Relaxed structures from a DFT study of Sb on Si's site next to interstitial N in Si (Fd-3m)

They can include metastable forms and reference structures, such as a clean host or a free molecule. Learned potentials proposed many of the starting structures, and made any amorphous part.

A periodic cell (NSbSi215), relaxed in HSE06:
217
Lattice="16.3327 0 0 0 0 16.3327 0 -16.3327 0" pbc="T T T"
Si 0.685 -15.65 0.689
Si 6.149 -15.651 0.695
Si 11.563 -15.651 0.695
Si 3.405 -12.922 0.686
Si 8.849 -12.931 0.686
Si 14.29 -12.924 0.695
Si 0.683 -10.199 0.681
Si 6.124 -10.207 0.68
Si 11.57 -10.211 0.686
Si 3.407 -7.492 0.668
Si 8.846 -7.485 0.68
Si 14.29 -7.51 0.695
Si 0.686 -4.777 0.685
Si 6.131 -4.768 0.668
Si 11.561 -4.766 0.687
Si 3.416 -2.047 0.685
Si 8.838 -2.044 0.681
Si 14.289 -2.046 0.689
Si 4.775 -14.286 2.029
Si 15.654 -14.291 2.048
Si 2.039 -11.562 2.042
Si 7.486 -11.568 2.04
Si 15.649 -8.875 2.048
Si 4.764 -8.848 2.04
Si 10.207 -8.847 2.04
Si 2.049 -6.143 2.035
Si 7.487 -6.125 2.04
Si 12.925 -6.136 2.029
Si 4.782 -3.41 2.035
Si 10.201 -3.4 2.042
Si 15.657 -3.412 2.038
Si 2.051 -0.685 2.038
Si 7.514 -0.678 2.048
Si 12.93 -0.682 2.048
Si 10.209 -14.289 2.056
Si 12.928 -11.57 2.056
Si 3.425 -15.653 3.38
Si 8.862 -15.654 3.424
Si 14.298 -15.659 3.407
Si 0.681 -12.924 3.402
Si 6.122 -12.928 3.398
Si 11.571 -12.933 3.415
Si 3.404 -10.209 3.404
Si 8.847 -10.208 3.4
Si 14.293 -10.223 3.424
Si 0.688 -7.522 3.38
Si 6.128 -7.489 3.399
Si 11.567 -7.483 3.398
Si 3.42 -4.781 3.382
Si 8.848 -4.766 3.404
Si 14.292 -4.786 3.38
Si 0.69 -2.051 3.392
Si 6.161 -2.049 3.38
Si 11.563 -2.042 3.402
Si 2.069 -14.285 4.727
Si 15.651 -6.175 4.713
Si 2.061 -3.422 4.73
Si 12.924 -3.43 4.727
Si 4.814 -0.679 4.713
Si 7.476 -14.289 4.757
Si 12.938 -14.299 4.771
Si 4.765 -11.569 4.764
Si 10.206 -11.567 4.765
Si 15.647 -11.591 4.792
Si 2.042 -8.858 4.769
Si 7.488 -8.849 4.762
Si 12.928 -8.837 4.757
Si 4.77 -6.131 4.764
Si 10.208 -6.126 4.764
Si 7.497 -3.403 4.769
Si 10.23 -0.676 4.792
Si 15.665 -0.693 4.756
Si 0.708 -4.847 6.034
Si 3.486 -2.069 6.034
Si 0.737 -15.656 6.074
Si 6.127 -15.654 6.123
Si 3.405 -12.934 6.121
Si 8.829 -12.927 6.109
Si 0.681 -10.219 6.135
Si 6.125 -10.208 6.122
Si 11.566 -10.19 6.109
Si 3.41 -7.496 6.124
Si 8.847 -7.486 6.122
Si 14.293 -7.488 6.123
Si 6.135 -4.771 6.124
Si 11.573 -4.766 6.121
Si 14.295 -2.098 6.075
Si 8.858 -2.042 6.135
Si 11.605 -15.651 6.16
Si 14.289 -12.966 6.16
Si 15.674 -3.521 7.354
Si 2.16 -0.702 7.354
Si 4.759 -14.297 7.488
Si 10.183 -14.279 7.469
Si 15.71 -14.328 7.474
Si 2.045 -11.581 7.495
Si 7.479 -11.565 7.487
Si 12.918 -11.544 7.469
Si 4.766 -8.851 7.486
Si 15.651 -8.851 7.487
Si 10.204 -8.84 7.487
Si 2.046 -6.134 7.474
Si 7.49 -6.127 7.486
Si 12.936 -6.12 7.488
Si 4.773 -3.407 7.474
Si 10.22 -3.406 7.495
Si 7.49 -0.68 7.487
Si 12.967 -0.739 7.474
Si 0.738 -2.099 8.543
Si 14.691 -16.052 8.691
Si 3.399 -15.677 8.835
Si 6.119 -12.929 8.845
Si 11.392 -12.753 8.778
Si 3.405 -10.211 8.848
Si 8.787 -10.149 8.845
Si 0.681 -7.485 8.843
Si 6.09 -7.451 8.843
Si 11.568 -7.48 8.845
Si 8.85 -4.766 8.848
Si 14.316 -4.76 8.835
Si 3.36 -4.721 8.837
Si 6.124 -2.043 8.843
Si 8.846 -15.646 8.85
Si 0.686 -12.948 8.858
Si 14.285 -10.207 8.85
Si 11.587 -2.047 8.858
N 15.92 -0.949 9.066
Sb 12.955 -14.316 10.017
Si 2.036 -14.319 10.216
Si 7.478 -14.288 10.209
Si 4.76 -11.573 10.213
Si 15.671 -11.554 10.204
Si 10.117 -11.478 10.231
Si 2.048 -8.84 10.204
Si 7.441 -8.802 10.21
Si 12.927 -8.84 10.209
Si 4.727 -6.088 10.195
Si 10.212 -6.121 10.213
Si 15.654 -6.125 10.206
Si 7.479 -3.409 10.204
Si 12.958 -3.397 10.216
Si 1.97 -3.332 10.17
Si 4.764 -0.682 10.206
Si 10.193 -0.699 10.204
Si 15.457 -0.485 10.673
Si 6.122 -15.653 11.57
Si 11.507 -15.705 11.627
Si 3.4 -12.945 11.568
Si 8.827 -12.92 11.573
Si 14.344 -12.868 11.627
Si 0.692 -10.197 11.568
Si 6.115 -10.2 11.569
Si 11.559 -10.188 11.573
Si 3.397 -7.471 11.563
Si 8.839 -7.476 11.569
Si 14.292 -7.483 11.57
Si 6.11 -4.758 11.563
Si 11.584 -4.761 11.568
Si 0.668 -4.741 11.557
Si 8.836 -2.053 11.568
Si 3.38 -2.029 11.556
Si 0.745 -15.584 11.736
Si 14.223 -2.106 11.736
Si 4.766 -14.293 12.938
Si 10.19 -14.278 12.942
Si 2.042 -11.572 12.928
Si 7.474 -11.559 12.938
Si 12.917 -11.551 12.942
Si 4.756 -8.837 12.925
Si 10.198 -8.835 12.938
Si 15.652 -8.845 12.928
Si 2.033 -6.107 12.917
Si 7.476 -6.117 12.925
Si 12.932 -6.127 12.938
Si 4.746 -3.394 12.917
Si 10.211 -3.403 12.928
Si 7.484 -0.68 12.928
Si 15.659 -14.244 13.016
Si 15.657 -3.447 12.998
Si 2.086 -0.685 12.998
Si 12.883 -0.688 13.016
Si 3.436 -15.649 14.334
Si 8.836 -15.649 14.297
Si 14.283 -15.644 14.324
Si 0.689 -12.89 14.341
Si 6.12 -12.925 14.297
Si 11.568 -12.929 14.298
Si 3.401 -10.205 14.283
Si 8.844 -10.205 14.296
Si 14.288 -10.197 14.297
Si 0.679 -7.478 14.283
Si 6.124 -7.485 14.286
Si 11.564 -7.481 14.297
Si 3.4 -4.761 14.286
Si 8.844 -4.762 14.283
Si 14.288 -4.797 14.334
Si 11.529 -2.05 14.341
Si 0.686 -2.047 14.319
Si 6.117 -2.04 14.283
Si 2.039 -8.844 15.641
Si 4.764 -6.125 15.644
Si 7.483 -3.4 15.641
Si 2.048 -14.286 15.668
Si 7.484 -14.285 15.656
Si 12.922 -14.283 15.674
Si 4.758 -11.562 15.652
Si 10.206 -11.567 15.657
Si 15.644 -11.548 15.675
Si 7.482 -8.843 15.652
Si 12.924 -8.846 15.656
Si 15.653 -6.152 15.678
Si 10.201 -6.119 15.652
Si 2.05 -3.411 15.666
Si 12.924 -3.409 15.668
Si 4.791 -0.682 15.678
Si 10.186 -0.673 15.675
Si 15.652 -0.681 15.668

A periodic cell (NSbSi215, charge +1, net moment 1 μB), relaxed in HSE06:
217
Lattice="16.3327 0 0 0 0 16.3327 0 -16.3327 0" pbc="T T T"
N 15.949 -15.705 0.627
Si 3.545 -12.881 0.629
Si 14.164 -12.881 0.595
Si 0.67 -10.184 0.643
Si 6.155 -15.657 0.676
Si 11.539 -15.657 0.675
Si 8.846 -12.923 0.675
Si 6.163 -10.173 0.68
Si 11.554 -10.194 0.67
Si 3.397 -7.482 0.677
Si 8.858 -7.486 0.678
Si 14.294 -7.484 0.676
Si 0.68 -4.757 0.682
Si 6.151 -4.793 0.677
Si 11.549 -4.784 0.685
Si 3.496 -2.1 0.672
Si 8.844 -2.055 0.677
Si 14.198 -2.095 0.702
Si 1.304 -15.441 0.891
Si 15.234 -14.585 1.748
Si 2.142 -11.506 1.904
Si 4.812 -14.29 2.043
Si 10.192 -14.293 2.04
Si 7.498 -11.558 2.04
Si 12.888 -11.554 2.047
Si 4.763 -8.844 2.032
Si 10.209 -8.841 2.041
Si 15.655 -8.844 2.039
Si 7.491 -6.151 2.043
Si 2.041 -6.121 2.041
Si 12.934 -6.125 2.041
Si 10.177 -3.436 2.043
Si 15.645 -3.398 2.032
Si 7.498 -0.692 2.045
Si 4.819 -3.446 2.054
Si 2.245 -0.786 2.135
Si 12.83 -0.744 2.058
Sb 0.626 -13.142 3.19
Si 8.846 -15.658 3.409
Si 6.151 -12.925 3.407
Si 11.544 -12.93 3.402
Si 3.41 -10.206 3.406
Si 8.852 -10.201 3.404
Si 14.27 -10.196 3.386
Si 0.679 -7.482 3.401
Si 6.118 -7.492 3.405
Si 11.572 -7.483 3.402
Si 3.409 -4.769 3.402
Si 8.837 -4.794 3.411
Si 14.293 -4.761 3.404
Si 6.163 -2.069 3.413
Si 11.504 -2.087 3.429
Si 0.688 -2.042 3.388
Si 3.545 -15.703 3.451
Si 14.164 -15.738 3.451
Si 2.141 -14.428 4.826
Si 7.498 -14.292 4.774
Si 12.888 -14.286 4.778
Si 4.771 -11.576 4.756
Si 10.203 -11.563 4.77
Si 15.581 -11.538 4.795
Si 2.037 -8.847 4.758
Si 7.483 -8.849 4.763
Si 12.926 -8.84 4.766
Si 4.76 -6.13 4.769
Si 10.212 -6.134 4.769
Si 15.653 -6.123 4.766
Si 2.046 -3.403 4.76
Si 7.501 -3.426 4.78
Si 12.922 -3.412 4.766
Si 4.853 -0.72 4.821
Si 10.186 -0.69 4.783
Si 15.653 -0.692 4.751
Si 0.67 -15.689 6.148
Si 11.554 -15.663 6.138
Si 3.41 -12.927 6.126
Si 8.852 -12.928 6.132
Si 14.27 -12.947 6.137
Si 0.684 -10.209 6.124
Si 6.123 -10.209 6.124
Si 11.571 -10.207 6.125
Si 3.399 -7.491 6.128
Si 8.845 -7.49 6.125
Si 14.294 -7.485 6.126
Si 0.685 -4.764 6.125
Si 6.12 -4.772 6.133
Si 11.57 -4.773 6.132
Si 3.41 -2.05 6.13
Si 8.841 -2.053 6.148
Si 14.291 -2.051 6.121
Si 6.163 -15.653 6.159
Si 4.764 -14.3 7.489
Si 10.209 -14.291 7.492
Si 15.655 -14.293 7.489
Si 2.037 -11.575 7.485
Si 7.483 -11.569 7.484
Si 12.926 -11.566 7.492
Si 4.764 -8.848 7.485
Si 10.207 -8.848 7.484
Si 15.653 -8.84 7.493
Si 2.041 -6.125 7.49
Si 7.487 -6.129 7.488
Si 12.933 -6.129 7.491
Si 4.759 -3.412 7.496
Si 10.216 -3.409 7.495
Si 15.653 -3.407 7.487
Si 2.044 -0.704 7.502
Si 7.495 -0.69 7.516
Si 12.936 -0.684 7.484
Si 8.858 -15.655 8.847
Si 14.294 -15.656 8.848
Si 6.118 -12.927 8.84
Si 11.572 -12.93 8.849
Si 3.399 -10.205 8.842
Si 8.845 -10.207 8.842
Si 14.294 -10.206 8.847
Si 6.124 -7.486 8.846
Si 11.566 -7.487 8.846
Si 8.845 -4.766 8.849
Si 11.58 -2.046 8.85
Si 3.397 -15.656 8.851
Si 0.679 -12.931 8.851
Si 0.678 -7.469 8.863
Si 3.396 -4.765 8.859
Si 14.293 -4.765 8.851
Si 0.676 -2.053 8.86
Si 6.111 -2.045 8.86
Si 2.041 -14.292 10.211
Si 7.491 -14.289 10.181
Si 12.934 -14.291 10.207
Si 4.76 -11.564 10.202
Si 10.212 -11.564 10.198
Si 15.653 -11.567 10.209
Si 2.041 -8.842 10.208
Si 7.487 -8.845 10.204
Si 12.933 -8.841 10.203
Si 4.763 -6.125 10.208
Si 10.208 -6.125 10.208
Si 15.656 -6.095 10.238
Si 2.038 -3.401 10.226
Si 7.48 -3.406 10.208
Si 12.94 -3.405 10.215
Si 4.751 -0.681 10.22
Si 10.208 -0.686 10.198
Si 15.653 -0.681 10.215
Si 6.151 -15.655 11.54
Si 11.549 -15.647 11.548
Si 8.837 -12.921 11.539
Si 0.68 -15.65 11.575
Si 3.409 -12.93 11.564
Si 14.293 -12.928 11.571
Si 0.685 -10.207 11.568
Si 6.12 -10.199 11.561
Si 11.57 -10.2 11.56
Si 3.396 -7.474 11.567
Si 8.845 -7.483 11.567
Si 14.293 -7.482 11.567
Si 6.119 -4.762 11.57
Si 11.573 -4.766 11.567
Si 0.668 -4.711 11.622
Si 3.384 -2.034 11.593
Si 8.85 -2.047 11.559
Si 14.292 -2.035 11.581
Si 4.819 -14.278 12.886
Si 10.177 -14.289 12.896
Si 15.645 -14.3 12.934
Si 2.046 -11.573 12.929
Si 7.501 -11.552 12.906
Si 12.922 -11.566 12.92
Si 4.759 -8.836 12.921
Si 10.216 -8.837 12.924
Si 15.653 -8.845 12.925
Si 2.038 -6.106 12.932
Si 7.48 -6.124 12.927
Si 12.94 -6.118 12.928
Si 4.759 -3.4 12.933
Si 10.202 -3.412 12.921
Si 7.492 -0.686 12.916
Si 12.885 -0.69 12.897
Si 15.659 -3.315 13.018
Si 2.031 -0.659 12.964
Si 3.496 -15.66 14.232
Si 14.198 -15.63 14.238
Si 11.504 -12.903 14.245
Si 8.844 -15.655 14.278
Si 0.688 -12.945 14.29
Si 6.163 -12.92 14.263
Si 3.41 -10.203 14.282
Si 8.841 -10.185 14.279
Si 14.291 -10.212 14.281
Si 0.676 -7.472 14.279
Si 6.111 -7.473 14.288
Si 11.58 -7.482 14.287
Si 8.85 -4.774 14.285
Si 14.292 -4.752 14.297
Si 3.384 -4.739 14.298
Si 6.143 -2.052 14.28
Si 11.55 -2.049 14.283
Si 0.649 -1.89 14.443
Si 2.245 -14.197 15.547
Si 7.498 -14.287 15.641
Si 12.829 -14.275 15.588
Si 15.653 -11.581 15.64
Si 4.853 -11.511 15.613
Si 10.186 -11.549 15.643
Si 2.044 -8.83 15.628
Si 7.495 -8.816 15.642
Si 12.936 -8.848 15.649
Si 10.208 -6.135 15.647
Si 7.492 -3.416 15.647
Si 12.885 -3.435 15.642
Si 4.804 -0.687 15.646
Si 10.192 -0.689 15.643
Si 4.751 -6.112 15.651
Si 15.653 -6.118 15.652
Si 2.031 -3.369 15.674
Si 15.421 -0.565 15.767

A periodic cell (NSbSi215, charge +2), relaxed in HSE06:
217
Lattice="16.3327 0 0 0 0 16.3327 0 -16.3327 0" pbc="T T T"
N 15.946 -15.698 0.634
Si 14.17 -12.875 0.595
Si 0.67 -10.178 0.64
Si 1.307 -15.657 0.675
Si 6.166 -15.656 0.676
Si 11.537 -15.657 0.675
Si 3.547 -12.883 0.656
Si 8.848 -12.921 0.675
Si 6.156 -10.18 0.68
Si 11.55 -10.19 0.666
Si 3.399 -7.48 0.677
Si 8.851 -7.486 0.678
Si 14.292 -7.482 0.675
Si 0.681 -4.762 0.683
Si 6.149 -4.789 0.675
Si 11.546 -4.787 0.687
Si 3.509 -2.1 0.666
Si 8.846 -2.055 0.678
Si 14.193 -2.105 0.712
Si 15.244 -14.566 1.766
Si 2.149 -11.484 1.911
Si 4.831 -14.286 2.046
Si 10.192 -14.292 2.04
Si 7.501 -11.556 2.039
Si 12.881 -11.553 2.043
Si 4.77 -8.837 2.031
Si 10.207 -8.839 2.041
Si 15.656 -8.84 2.038
Si 2.042 -6.123 2.042
Si 7.491 -6.145 2.045
Si 12.933 -6.127 2.041
Si 10.18 -3.434 2.045
Si 15.642 -3.409 2.033
Si 7.503 -0.692 2.048
Si 4.819 -3.446 2.064
Si 12.83 -0.738 2.059
Si 2.241 -0.8 2.158
Sb 0.651 -13.112 3.22
Si 3.547 -15.676 3.449
Si 8.848 -15.657 3.411
Si 6.161 -12.918 3.415
Si 11.543 -12.93 3.402
Si 3.424 -10.194 3.412
Si 8.852 -10.199 3.405
Si 14.264 -10.192 3.374
Si 0.679 -7.481 3.402
Si 6.122 -7.488 3.407
Si 11.571 -7.485 3.401
Si 3.407 -4.772 3.405
Si 8.84 -4.791 3.413
Si 14.288 -4.765 3.408
Si 0.671 -2.056 3.4
Si 6.166 -2.068 3.415
Si 11.506 -2.085 3.431
Si 14.17 -15.738 3.457
Si 2.149 -14.422 4.849
Si 7.501 -14.294 4.777
Si 12.881 -14.29 4.779
Si 4.776 -11.573 4.76
Si 10.201 -11.563 4.769
Si 15.56 -11.544 4.789
Si 2.038 -8.844 4.757
Si 7.485 -8.847 4.764
Si 12.924 -8.842 4.769
Si 4.761 -6.131 4.771
Si 10.213 -6.134 4.77
Si 15.651 -6.125 4.767
Si 2.046 -3.409 4.766
Si 7.502 -3.428 4.784
Si 12.921 -3.412 4.768
Si 4.841 -0.725 4.814
Si 10.185 -0.691 4.785
Si 15.651 -0.693 4.761
Si 11.55 -15.666 6.142
Si 14.264 -12.958 6.14
Si 3.424 -12.921 6.138
Si 8.852 -12.927 6.134
Si 0.69 -10.22 6.112
Si 6.126 -10.205 6.127
Si 11.568 -10.208 6.124
Si 3.399 -7.49 6.131
Si 8.846 -7.489 6.127
Si 14.292 -7.486 6.126
Si 0.681 -4.767 6.128
Si 6.12 -4.773 6.135
Si 11.57 -4.773 6.134
Si 3.407 -2.052 6.133
Si 8.841 -2.055 6.15
Si 14.288 -2.054 6.126
Si 0.67 -15.692 6.154
Si 6.156 -15.652 6.153
Si 4.77 -14.301 7.495
Si 10.207 -14.291 7.493
Si 15.656 -14.295 7.493
Si 2.038 -11.575 7.488
Si 7.485 -11.568 7.486
Si 12.924 -11.564 7.491
Si 4.764 -8.846 7.486
Si 10.207 -8.847 7.485
Si 15.65 -8.848 7.484
Si 2.04 -6.125 7.492
Si 7.488 -6.128 7.489
Si 12.932 -6.13 7.493
Si 4.76 -3.413 7.498
Si 10.216 -3.41 7.498
Si 15.653 -3.408 7.49
Si 2.046 -0.705 7.507
Si 7.489 -0.691 7.512
Si 12.934 -0.684 7.487
Si 8.851 -15.655 8.846
Si 14.292 -15.657 8.85
Si 6.122 -12.925 8.844
Si 11.571 -12.931 8.848
Si 3.399 -10.202 8.843
Si 8.846 -10.206 8.844
Si 14.292 -10.207 8.846
Si 6.125 -7.485 8.848
Si 11.566 -7.486 8.846
Si 3.399 -15.655 8.852
Si 0.679 -12.93 8.852
Si 0.677 -7.474 8.858
Si 3.395 -4.765 8.86
Si 8.845 -4.765 8.851
Si 14.292 -4.766 8.852
Si 0.676 -2.054 8.861
Si 6.111 -2.046 8.86
Si 11.58 -2.046 8.852
Si 2.042 -14.291 10.209
Si 7.491 -14.287 10.187
Si 12.933 -14.291 10.206
Si 4.761 -11.562 10.201
Si 10.213 -11.562 10.198
Si 15.651 -11.565 10.208
Si 2.04 -8.841 10.208
Si 7.488 -8.843 10.204
Si 12.932 -8.84 10.203
Si 4.763 -6.124 10.208
Si 10.208 -6.124 10.208
Si 15.655 -6.097 10.236
Si 2.037 -3.399 10.228
Si 7.48 -3.406 10.209
Si 12.94 -3.406 10.217
Si 4.752 -0.681 10.22
Si 10.205 -0.686 10.196
Si 15.654 -0.681 10.214
Si 6.149 -15.657 11.543
Si 11.546 -15.645 11.546
Si 8.84 -12.92 11.541
Si 0.681 -15.649 11.571
Si 3.407 -12.927 11.561
Si 14.288 -12.924 11.567
Si 0.681 -10.204 11.566
Si 6.12 -10.197 11.56
Si 11.57 -10.199 11.559
Si 3.395 -7.472 11.568
Si 8.845 -7.482 11.567
Si 14.292 -7.48 11.567
Si 6.119 -4.762 11.57
Si 11.571 -4.765 11.567
Si 0.669 -4.71 11.622
Si 3.388 -2.034 11.593
Si 8.849 -2.047 11.559
Si 14.292 -2.033 11.581
Si 4.819 -14.269 12.886
Si 10.18 -14.288 12.899
Si 15.642 -14.299 12.923
Si 2.046 -11.567 12.923
Si 12.921 -11.564 12.92
Si 7.502 -11.548 12.905
Si 4.76 -8.835 12.92
Si 10.216 -8.835 12.923
Si 15.653 -8.842 12.924
Si 2.037 -6.104 12.933
Si 7.48 -6.124 12.927
Si 12.94 -6.115 12.927
Si 4.76 -3.399 12.933
Si 10.2 -3.411 12.921
Si 7.495 -0.684 12.917
Si 12.88 -0.691 12.895
Si 15.655 -3.314 13.019
Si 2.035 -0.653 12.96
Si 3.509 -15.666 14.233
Si 14.193 -15.62 14.228
Si 11.506 -12.901 14.247
Si 8.846 -15.654 14.277
Si 0.671 -12.932 14.277
Si 6.166 -12.918 14.264
Si 3.406 -10.2 14.28
Si 8.841 -10.183 14.278
Si 14.288 -10.206 14.279
Si 0.676 -7.471 14.279
Si 6.111 -7.473 14.287
Si 11.58 -7.48 14.286
Si 8.849 -4.774 14.285
Si 14.292 -4.751 14.299
Si 3.388 -4.739 14.298
Si 6.149 -2.056 14.277
Si 11.548 -2.049 14.284
Si 0.664 -1.888 14.445
Si 2.241 -14.174 15.533
Si 7.503 -14.284 15.64
Si 12.83 -14.274 15.594
Si 15.651 -11.571 15.639
Si 4.841 -11.518 15.608
Si 10.185 -11.547 15.641
Si 2.046 -8.826 15.628
Si 7.489 -8.821 15.641
Si 12.934 -8.845 15.648
Si 10.205 -6.136 15.647
Si 7.495 -3.416 15.649
Si 12.88 -3.437 15.642
Si 4.818 -0.685 15.647
Si 10.192 -0.689 15.643
Si 4.752 -6.112 15.651
Si 15.654 -6.118 15.651
Si 2.035 -3.372 15.68
Si 15.39 -0.569 15.763

A periodic cell (NSbSi215), relaxed in HSE06:
217
Lattice="16.3327 0 0 0 0 16.3327 0 -16.3327 0" pbc="T T T"
Si 3.548 -12.888 0.599
Si 14.12 -12.864 0.593
Si 0.665 -10.187 0.646
Si 6.148 -15.657 0.675
Si 11.538 -15.656 0.676
N 15.975 -15.644 0.688
Si 8.843 -12.924 0.674
Si 6.163 -10.171 0.678
Si 11.548 -10.188 0.675
Si 3.393 -7.485 0.677
Si 8.86 -7.48 0.678
Si 14.296 -7.487 0.681
Si 0.68 -4.755 0.683
Si 6.152 -4.797 0.678
Si 11.559 -4.775 0.687
Si 3.499 -2.111 0.67
Si 8.842 -2.056 0.677
Si 14.22 -2.068 0.708
Si 1.331 -15.291 1.041
Si 15.137 -14.568 1.764
Si 2.148 -11.517 1.88
Si 4.795 -14.294 2.038
Si 10.191 -14.291 2.042
Si 7.494 -11.56 2.04
Si 4.754 -8.852 2.034
Si 15.648 -8.854 2.047
Si 10.205 -8.835 2.044
Si 7.486 -6.157 2.044
Si 2.038 -6.123 2.042
Si 12.935 -6.125 2.043
Si 10.17 -3.442 2.044
Si 15.648 -3.393 2.037
Si 7.495 -0.692 2.044
Si 12.879 -11.535 2.06
Si 4.822 -3.45 2.051
Si 2.245 -0.784 2.097
Si 12.818 -0.753 2.064
Sb 0.715 -13.312 3.021
Si 3.548 -15.734 3.445
Si 8.843 -15.658 3.408
Si 6.141 -12.931 3.401
Si 11.542 -12.927 3.406
Si 3.393 -10.217 3.402
Si 8.848 -10.201 3.405
Si 14.291 -10.217 3.413
Si 0.678 -7.488 3.401
Si 6.11 -7.497 3.404
Si 11.575 -7.485 3.406
Si 3.407 -4.768 3.401
Si 8.834 -4.801 3.412
Si 14.296 -4.76 3.405
Si 6.167 -2.076 3.413
Si 11.494 -2.096 3.43
Si 0.701 -2.03 3.376
Si 14.12 -15.739 3.468
Si 15.656 -11.602 4.73
Si 15.651 -0.686 4.739
Si 2.148 -14.452 4.816
Si 7.494 -14.292 4.772
Si 12.879 -14.273 4.797
Si 4.762 -11.581 4.751
Si 10.2 -11.56 4.772
Si 2.025 -8.859 4.764
Si 7.477 -8.85 4.763
Si 12.934 -8.847 4.76
Si 4.755 -6.132 4.768
Si 10.213 -6.136 4.769
Si 15.653 -6.125 4.767
Si 2.043 -3.398 4.756
Si 7.504 -3.431 4.781
Si 12.922 -3.413 4.766
Si 4.863 -0.727 4.821
Si 10.185 -0.688 4.785
Si 0.665 -15.686 6.145
Si 11.548 -15.657 6.144
Si 3.393 -12.93 6.116
Si 8.848 -12.927 6.131
Si 14.291 -12.92 6.115
Si 0.653 -10.221 6.111
Si 6.115 -10.212 6.12
Si 11.576 -10.208 6.125
Si 3.392 -7.496 6.124
Si 8.844 -7.492 6.124
Si 14.294 -7.489 6.127
Si 0.686 -4.762 6.123
Si 6.118 -4.774 6.132
Si 11.57 -4.773 6.133
Si 3.412 -2.05 6.129
Si 8.84 -2.053 6.148
Si 14.293 -2.046 6.114
Si 6.163 -15.654 6.161
Si 4.754 -14.299 7.48
Si 10.205 -14.288 7.497
Si 15.648 -14.285 7.478
Si 2.025 -11.569 7.473
Si 7.477 -11.57 7.482
Si 12.935 -11.572 7.485
Si 10.209 -8.85 7.482
Si 4.758 -8.849 7.483
Si 15.659 -8.838 7.494
Si 2.038 -6.127 7.49
Si 7.487 -6.13 7.487
Si 12.934 -6.13 7.492
Si 4.758 -3.413 7.496
Si 10.217 -3.407 7.497
Si 15.652 -3.406 7.484
Si 2.039 -0.704 7.497
Si 7.497 -0.688 7.519
Si 12.937 -0.681 7.482
Si 3.393 -15.656 8.847
Si 14.296 -15.651 8.845
Si 0.678 -12.931 8.844
Si 6.11 -12.929 8.835
Si 11.575 -12.926 8.847
Si 3.392 -10.209 8.836
Si 8.844 -10.208 8.84
Si 14.294 -10.205 8.844
Si 6.122 -7.488 8.844
Si 11.566 -7.487 8.846
Si 8.846 -4.766 8.849
Si 8.86 -15.654 8.852
Si 0.673 -7.464 8.868
Si 3.394 -4.768 8.857
Si 14.294 -4.763 8.852
Si 0.676 -2.053 8.859
Si 6.111 -2.045 8.86
Si 11.584 -2.043 8.851
Si 2.038 -14.29 10.21
Si 7.486 -14.289 10.175
Si 12.935 -14.289 10.207
Si 4.755 -11.564 10.2
Si 10.213 -11.564 10.196
Si 15.653 -11.566 10.207
Si 2.038 -8.843 10.206
Si 7.487 -8.845 10.202
Si 12.934 -8.841 10.202
Si 4.763 -6.125 10.207
Si 10.209 -6.124 10.209
Si 15.658 -6.087 10.245
Si 2.036 -3.403 10.225
Si 7.482 -3.405 10.209
Si 12.944 -3.401 10.219
Si 4.749 -0.68 10.218
Si 10.216 -0.683 10.204
Si 15.653 -0.678 10.214
Si 6.152 -15.655 11.536
Si 8.834 -12.921 11.531
Si 0.68 -15.649 11.578
Si 11.559 -15.645 11.557
Si 3.407 -12.931 11.565
Si 14.296 -12.928 11.572
Si 0.686 -10.209 11.57
Si 6.118 -10.2 11.558
Si 11.57 -10.199 11.559
Si 3.394 -7.475 11.565
Si 8.846 -7.483 11.567
Si 14.294 -7.48 11.569
Si 6.12 -4.763 11.57
Si 11.575 -4.764 11.568
Si 0.666 -4.701 11.631
Si 3.383 -2.037 11.59
Si 8.854 -2.046 11.56
Si 14.296 -2.03 11.587
Si 4.822 -14.281 12.883
Si 10.17 -14.289 12.891
Si 15.648 -14.295 12.94
Si 2.043 -11.576 12.935
Si 7.504 -11.552 12.901
Si 12.922 -11.566 12.919
Si 4.758 -8.836 12.92
Si 10.217 -8.835 12.925
Si 15.652 -8.848 12.927
Si 2.036 -6.108 12.93
Si 7.482 -6.124 12.927
Si 12.944 -6.114 12.932
Si 4.759 -3.401 12.931
Si 10.207 -3.409 12.924
Si 7.492 -0.687 12.914
Si 12.901 -0.681 12.916
Si 15.665 -3.299 13.034
Si 2.034 -0.662 12.962
Si 3.499 -15.663 14.221
Si 11.494 -12.903 14.236
Si 8.842 -15.655 14.277
Si 14.22 -15.624 14.264
Si 0.701 -12.956 14.302
Si 6.167 -12.919 14.256
Si 3.412 -10.204 14.282
Si 8.84 -10.184 14.279
Si 14.293 -10.218 14.286
Si 0.676 -7.473 14.279
Si 6.111 -7.473 14.287
Si 11.584 -7.481 14.289
Si 8.854 -4.773 14.286
Si 3.383 -4.742 14.295
Si 14.296 -4.745 14.302
Si 6.144 -2.054 14.279
Si 11.556 -2.045 14.287
Si 0.654 -1.868 14.465
Si 2.245 -14.235 15.548
Si 7.495 -14.288 15.64
Si 12.818 -14.269 15.58
Si 15.651 -11.593 15.646
Si 4.863 -11.511 15.605
Si 10.185 -11.548 15.644
Si 2.039 -8.835 15.628
Si 7.497 -8.813 15.644
Si 10.216 -6.129 15.649
Si 7.492 -3.419 15.646
Si 4.801 -0.691 15.641
Si 10.191 -0.688 15.644
Si 12.937 -8.85 15.652
Si 4.749 -6.114 15.652
Si 15.653 -6.118 15.655
Si 2.034 -3.371 15.67
Si 12.901 -3.417 15.651
Si 15.473 -0.506 15.826
